Relaxed crystal structures

Cs2AgBiCl6 (Fm-3m), relaxed in PBE:
{"group": "Fm-3m", "cell": {"a": 10.953}, "sites": [["Cs", "8c", 0.25, 0.25, 0.25], ["Ag", "4a", 0, 0, 0], ["Bi", "4b", 0.5, 0.5, 0.5], ["Cl", "24e", 0.2505, 0, 0]]}

CsCl (Fm-3m), relaxed in PBE:
{"group": "Fm-3m", "cell": {"a": 7.077}, "sites": [["Cs", "4a", 0, 0, 0], ["Cl", "4b", 0.5, 0.5, 0.5]]}

Cs3Bi (Fm-3m), relaxed in PBE:
{"group": "Fm-3m", "cell": {"a": 9.508}, "sites": [["Bi", "4a", 0, 0, 0], ["Cs", "4b", 0.5, 0.5, 0.5], ["Cs", "8c", 0.25, 0.25, 0.25]]}

Cs3Bi (P63/mmc), relaxed in PBE:
{"group": "P6_3/mmc", "cell": {"a": 6.831, "c": 12.079}, "sites": [["Bi", "2c", "1/3", "2/3", 0.25], ["Cs", "2b", 0, 0, 0.25], ["Cs", "4f", "1/3", "2/3", 0.5811]]}

Cs4BiCl (I41/a), relaxed in PBE:
{"group": "I4_1/a", "origin": 2, "cell": {"a": 8.988, "c": 18.626}, "sites": [["Cl", "4a", 0, 0.25, 0.125], ["Bi", "4b", 0, 0.25, 0.625], ["Cs", "16f", 0.2052, 0.9896, 0.2267]]}

CsAg (Fm-3m), relaxed in PBE:
{"group": "Fm-3m", "cell": {"a": 7.744}, "sites": [["Cs", "4a", 0, 0, 0], ["Ag", "4b", 0.5, 0.5, 0.5]]}

Cs3Bi (P213), relaxed in PBE:
{"group": "P2_13", "cell": {"a": 9.557}, "sites": [["Bi", "4a", 0.0203, 0.0203, 0.0203], ["Cs", "4a", 0.5422, 0.5422, 0.5422], ["Cs", "4a", 0.2687, 0.2687, 0.2687], ["Cs", "4a", 0.7754, 0.7754, 0.7754]]}

CsBi (P212121), relaxed in PBE:
{"group": "P2_12_12_1", "cell": {"a": 7.904, "b": 7.864, "c": 13.834}, "sites": [["Cs", "4a", 0.3945, 0.9228, 0.0439], ["Cs", "4a", 0.1533, 0.66, 0.331], ["Bi", "4a", 0.3073, 0.164, 0.2862], ["Bi", "4a", 0.4211, 0.4236, 0.1328]]}

CsBi (P4122), relaxed in PBE:
{"group": "P4_122", "cell": {"a": 8.619, "c": 7.722}, "sites": [["Cs", "4a", 0, 0.3398, 0], ["Bi", "4a", 0, 0.8038, 0]]}

CsBi (P41), relaxed in PBE:
{"group": "P4_1", "cell": {"a": 8.006, "c": 7.692}, "sites": [["Cs", "4a", 0.3487, 0.128, 0], ["Bi", "4a", 0.8059, 0.915, 0.0085]]}

CsBi (P3121), relaxed in PBE:
{"group": "P3_121", "cell": {"a": 7.552, "c": 6.819}, "sites": [["Bi", "3a", 0.1595, 0, "1/3"], ["Cs", "3b", 0.4063, 0, "5/6"]]}

CsBi (P21/c), relaxed in PBE:
{"group": "P2_1/c", "cell": {"a": 7.943, "b": 7.835, "c": 14.789, "beta": 112.57}, "sites": [["Cs", "4e", 0.2137, 0.4095, 0.3296], ["Cs", "4e", 0.2553, 0.6723, 0.0362], ["Bi", "4e", 0.3287, 0.9131, 0.2827], ["Bi", "4e", 0.3402, 0.1764, 0.1302]]}

Cs5AgBi2 (P63/mmc), no spin, relaxed in PBE:
{"group": "P6_3/mmc", "cell": {"a": 6.719, "c": 22.395}, "sites": [["Ag", "2c", "1/3", "2/3", 0.25], ["Bi", "4f", "1/3", "2/3", 0.1248], ["Cs", "2d", "1/3", "2/3", 0.75], ["Cs", "4e", 0, 0, 0.1488], ["Cs", "4f", "1/3", "2/3", 0.9499]]}

CsBi (I41/a), relaxed in PBE:
{"group": "I4_1/a", "origin": 2, "cell": {"a": 13.825, "c": 8.79}, "sites": [["Cs", "16f", 0.4085, 0.6236, 0.8726], ["Bi", "16f", 0.1435, 0.469, 0.7965]]}
